Relaxed structures: Ir(001) on Ga2O3(0001) (corundum structure)

The metal film is strained to fit the substrate, and the learned potential PET-MAD placed it. DFT then relaxed the substrate's upper half and the film's two nearest planes, with the rest of the film rigid.

The interface (40 Ga, 60 Ir and 60 O atoms), relaxed in r2SCAN+rVV10:
160
Lattice="0 8.6161 0 -12.4362 4.308 0 0 0 26.3397" pbc="T T F"
Ga -4.977 2.869 5.5
Ga -0.002 2.869 5.5
Ga -7.464 7.177 5.5
Ga -2.49 7.177 5.5
Ga -9.951 11.486 5.5
O -0.939 1.371 5.609
O -3.21 2.808 5.609
O -10.78 4.431 5.609
O -5.806 4.431 5.609
O -0.831 4.431 5.609
O -8.401 5.679 5.609
O -3.426 5.679 5.609
O -10.672 7.115 5.609
O -5.697 7.115 5.609
O -0.723 7.115 5.609
O -8.293 8.739 5.609
O -3.319 8.739 5.609
O -10.888 9.987 5.609
O -5.914 9.987 5.609
O -8.185 11.424 5.609
Ga -7.463 4.306 6.5
Ga -2.489 4.306 6.5
Ga -9.951 8.614 6.5
Ga -4.976 8.614 6.5
Ga -0.002 8.614 6.5
Ga -2.489 1.434 6.855
Ga -9.951 5.742 6.855
Ga -4.976 5.742 6.855
Ga -0.002 5.742 6.855
Ga -7.463 10.05 6.855
O -6.695 2.973 7.846
O -1.72 2.973 7.846
O -9.001 4.309 7.846
O -4.027 4.309 7.846
O -11.666 5.638 7.846
O -6.692 5.638 7.846
O -1.717 5.638 7.846
O -9.182 7.281 7.846
O -4.208 7.281 7.846
O -11.489 8.617 7.846
O -6.514 8.617 7.846
O -1.54 8.617 7.846
O -9.179 9.946 7.846
O -4.205 9.946 7.846
O -11.669 11.589 7.846
Ga -4.974 2.872 8.686
Ga 0 2.872 8.686
Ga -7.462 7.18 8.686
Ga -2.487 7.18 8.686
Ga -9.949 11.488 8.686
Ga -12.43 4.315 9.242
Ga -7.459 4.303 9.263
Ga -2.485 4.311 9.277
Ga -9.942 8.607 9.278
Ga -4.976 8.615 9.269
O -0.985 7.212 10.041
O -8.443 11.463 10.029
O -0.681 1.584 10.121
O -10.737 4.208 10.087
O -5.719 4.191 10.062
O -0.717 4.18 10.134
O -8.247 5.857 10.108
O -3.258 5.865 10.06
O -5.942 7.168 10.05
O -8.23 8.475 10.1
O -3.248 8.585 10.095
O -10.783 10.127 10.077
O -5.704 10.162 10.121
O -3.426 2.855 10.16
O -10.84 7.202 10.321
Ga -2.395 1.472 11
Ga -4.984 5.75 11.032
Ga -0.071 5.804 10.962
Ga -7.462 10.053 11.028
Ga -9.918 5.681 11.08
Ga -7.436 7.176 11.438
Ga -2.523 7.227 11.416
Ga -9.972 11.455 11.396
Ga -5.007 2.881 11.476
Ga -12.414 7.155 11.567
O -6.715 2.764 12.23
O -9.247 4.335 12.237
O -1.549 5.82 12.222
O -4.185 7.115 12.2
O -1.769 8.743 12.239
O -9.05 10.044 12.162
O -1.714 2.794 12.332
O -4.288 4.407 12.322
O -6.515 5.781 12.261
O -6.736 8.697 12.278
O -11.646 11.315 12.25
O -11.506 5.738 12.581
O -9.005 6.976 12.597
O -11.726 8.506 12.736
O -4.262 1.643 12.777
Ga -7.488 4.321 12.755
Ga -2.532 4.4 12.829
Ga -9.868 8.594 12.825
Ga -5.04 8.549 12.928
Ga -0.066 8.476 12.912
Ir -4.464 2.219 14.838
Ir -11.167 5.707 14.832
Ir -8.648 6.616 14.867
Ir -11.956 8.375 14.874
Ir -2.006 3.14 14.993
Ir -5.332 4.86 14.976
Ir -0.365 6.622 15.019
Ir -6.151 7.459 15.046
Ir -7.01 10.058 15.007
Ir -10.283 11.757 15.042
Ir -1.214 0.533 15.066
Ir -7.822 4.011 15.124
Ir -2.842 5.725 15.057
Ir -3.664 8.277 15.1
Ir -9.467 9.206 15.136
Ir -6.121 3.117 16.847
Ir -3.666 3.974 16.845
Ir -9.513 4.938 16.837
Ir -10.322 7.457 16.844
Ir -2.862 1.435 16.895
Ir -0.335 2.286 16.851
Ir -1.166 4.83 16.857
Ir -7.002 5.741 16.857
Ir -4.517 6.568 16.897
Ir -1.998 7.432 16.921
Ir -7.815 8.304 16.892
Ir -5.336 9.178 16.885
Ir -11.148 10.051 16.896
Ir -8.637 10.914 16.921
Ir -11.965 12.64 16.879
Ir -1.187 0.56 18.832
Ir -4.503 2.283 18.832
Ir -2.016 3.145 18.832
Ir -7.819 4.006 18.832
Ir -5.332 4.868 18.832
Ir -11.136 5.729 18.832
Ir -2.845 5.729 18.832
Ir -8.648 6.591 18.832
Ir -0.358 6.591 18.832
Ir -6.161 7.453 18.832
Ir -11.965 8.314 18.832
Ir -3.674 8.314 18.832
Ir -9.477 9.176 18.832
Ir -6.99 10.037 18.832
Ir -10.306 11.761 18.832
Ir -2.845 1.421 20.749
Ir -0.358 2.283 20.749
Ir -6.161 3.145 20.749
Ir -3.674 4.006 20.749
Ir -9.477 4.868 20.749
Ir -1.187 4.868 20.749
Ir -6.99 5.729 20.749
Ir -4.503 6.591 20.749
Ir -10.306 7.453 20.749
Ir -2.016 7.453 20.749
Ir -7.819 8.314 20.749
Ir -5.332 9.176 20.749
Ir -11.136 10.037 20.749
Ir -8.648 10.899 20.749
Ir -11.965 12.622 20.749

The substrate's slab alone (40 Ga and 60 O atoms), relaxed in r2SCAN+rVV10:
100
Lattice="0 8.6161 0 -12.4362 4.308 0 0 0 26.3397" pbc="T T F"
Ga -4.977 2.869 5.5
Ga -0.002 2.869 5.5
Ga -7.464 7.177 5.5
Ga -2.49 7.177 5.5
Ga -9.951 11.486 5.5
O -0.939 1.371 5.609
O -3.21 2.808 5.609
O -10.78 4.431 5.609
O -5.806 4.431 5.609
O -0.831 4.431 5.609
O -8.401 5.679 5.609
O -3.426 5.679 5.609
O -10.672 7.115 5.609
O -5.697 7.115 5.609
O -0.723 7.115 5.609
O -8.293 8.739 5.609
O -3.319 8.739 5.609
O -10.888 9.987 5.609
O -5.914 9.987 5.609
O -8.185 11.424 5.609
Ga -7.463 4.306 6.5
Ga -2.489 4.306 6.5
Ga -9.951 8.614 6.5
Ga -4.976 8.614 6.5
Ga -0.002 8.614 6.5
Ga -2.489 1.434 6.855
Ga -9.951 5.742 6.855
Ga -4.976 5.742 6.855
Ga -0.002 5.742 6.855
Ga -7.463 10.05 6.855
O -6.695 2.973 7.846
O -1.72 2.973 7.846
O -9.001 4.309 7.846
O -4.027 4.309 7.846
O -11.666 5.638 7.846
O -6.692 5.638 7.846
O -1.717 5.638 7.846
O -9.182 7.281 7.846
O -4.208 7.281 7.846
O -11.489 8.617 7.846
O -6.514 8.617 7.846
O -1.54 8.617 7.846
O -9.179 9.946 7.846
O -4.205 9.946 7.846
O -11.669 11.589 7.846
Ga -4.974 2.872 8.686
Ga 0 2.872 8.686
Ga -7.462 7.18 8.686
Ga -2.487 7.18 8.686
Ga -9.949 11.488 8.686
Ga 0 0 9.24
Ga -7.462 4.308 9.24
Ga -2.487 4.308 9.24
Ga -9.949 8.616 9.24
Ga -4.974 8.616 9.24
O -0.769 1.537 10.103
O -3.434 2.873 10.102
O -10.72 4.205 10.102
O -5.746 4.205 10.102
O -0.771 4.205 10.102
O -8.231 5.845 10.103
O -3.256 5.845 10.103
O -10.896 7.181 10.102
O -5.922 7.181 10.102
O -0.947 7.181 10.102
O -8.233 8.513 10.102
O -3.259 8.513 10.102
O -10.718 10.153 10.103
O -5.744 10.153 10.102
O -8.409 11.489 10.102
Ga -2.487 1.436 11.093
Ga -9.949 5.744 11.093
Ga -4.975 5.744 11.093
Ga 0 5.744 11.093
Ga -7.462 10.052 11.093
Ga -4.975 2.872 11.454
Ga 0 2.872 11.454
Ga -7.462 7.179 11.454
Ga -2.487 7.18 11.454
Ga -9.949 11.488 11.454
O -4.036 1.498 12.338
O -6.633 2.745 12.338
O -1.659 2.745 12.338
O -9.229 4.371 12.338
O -4.255 4.371 12.338
O -11.498 5.806 12.338
O -6.524 5.806 12.338
O -1.549 5.806 12.338
O -9.121 7.053 12.338
O -4.146 7.053 12.338
O -11.716 8.679 12.338
O -6.742 8.679 12.338
O -1.768 8.679 12.338
O -9.011 10.114 12.338
O -11.608 11.362 12.338
Ga 0 -0.001 12.436
Ga -7.462 4.307 12.436
Ga -2.488 4.307 12.436
Ga -9.949 8.616 12.436
Ga -4.975 8.616 12.436

The strained film alone (60 Ir atoms), relaxed in r2SCAN+rVV10:
60
Lattice="0 8.6161 0 -12.4362 4.308 0 0 0 26.3397" pbc="T T F"
Ir -4.673 1.873 14.76
Ir -2.185 2.735 14.76
Ir -7.989 3.596 14.76
Ir -5.502 4.458 14.76
Ir -11.305 5.32 14.76
Ir -3.014 5.32 14.76
Ir -8.818 6.181 14.76
Ir -0.527 6.181 14.76
Ir -6.331 7.043 14.76
Ir -12.134 7.904 14.76
Ir -3.844 7.904 14.76
Ir -9.647 8.766 14.76
Ir -1.356 8.766 14.76
Ir -7.16 9.628 14.76
Ir -10.476 11.351 14.76
Ir -0.526 1.873 16.617
Ir -6.33 2.735 16.617
Ir -3.843 3.596 16.617
Ir -9.646 4.458 16.617
Ir -1.356 4.458 16.617
Ir -7.159 5.32 16.617
Ir -4.672 6.181 16.617
Ir -10.475 7.043 16.617
Ir -2.184 7.043 16.617
Ir -7.988 7.905 16.617
Ir -5.501 8.766 16.617
Ir -11.304 9.628 16.617
Ir -3.014 9.628 16.617
Ir -8.817 10.489 16.617
Ir -12.133 12.212 16.617
Ir -4.672 1.874 18.574
Ir -2.184 2.736 18.574
Ir -7.988 3.597 18.574
Ir -5.501 4.459 18.574
Ir -11.304 5.32 18.574
Ir -3.014 5.32 18.574
Ir -8.817 6.182 18.574
Ir -0.526 6.182 18.574
Ir -6.33 7.044 18.574
Ir -12.133 7.905 18.574
Ir -3.843 7.905 18.574
Ir -9.646 8.767 18.574
Ir -1.355 8.767 18.574
Ir -7.159 9.628 18.574
Ir -10.475 11.352 18.574
Ir -0.526 1.874 20.491
Ir -6.33 2.735 20.491
Ir -3.843 3.597 20.491
Ir -9.646 4.459 20.491
Ir -1.355 4.459 20.491
Ir -7.159 5.32 20.491
Ir -4.672 6.182 20.491
Ir -10.475 7.043 20.491
Ir -2.184 7.043 20.491
Ir -7.988 7.905 20.491
Ir -5.501 8.767 20.491
Ir -11.304 9.628 20.491
Ir -3.014 9.628 20.491
Ir -8.817 10.49 20.491
Ir -12.133 12.213 20.491
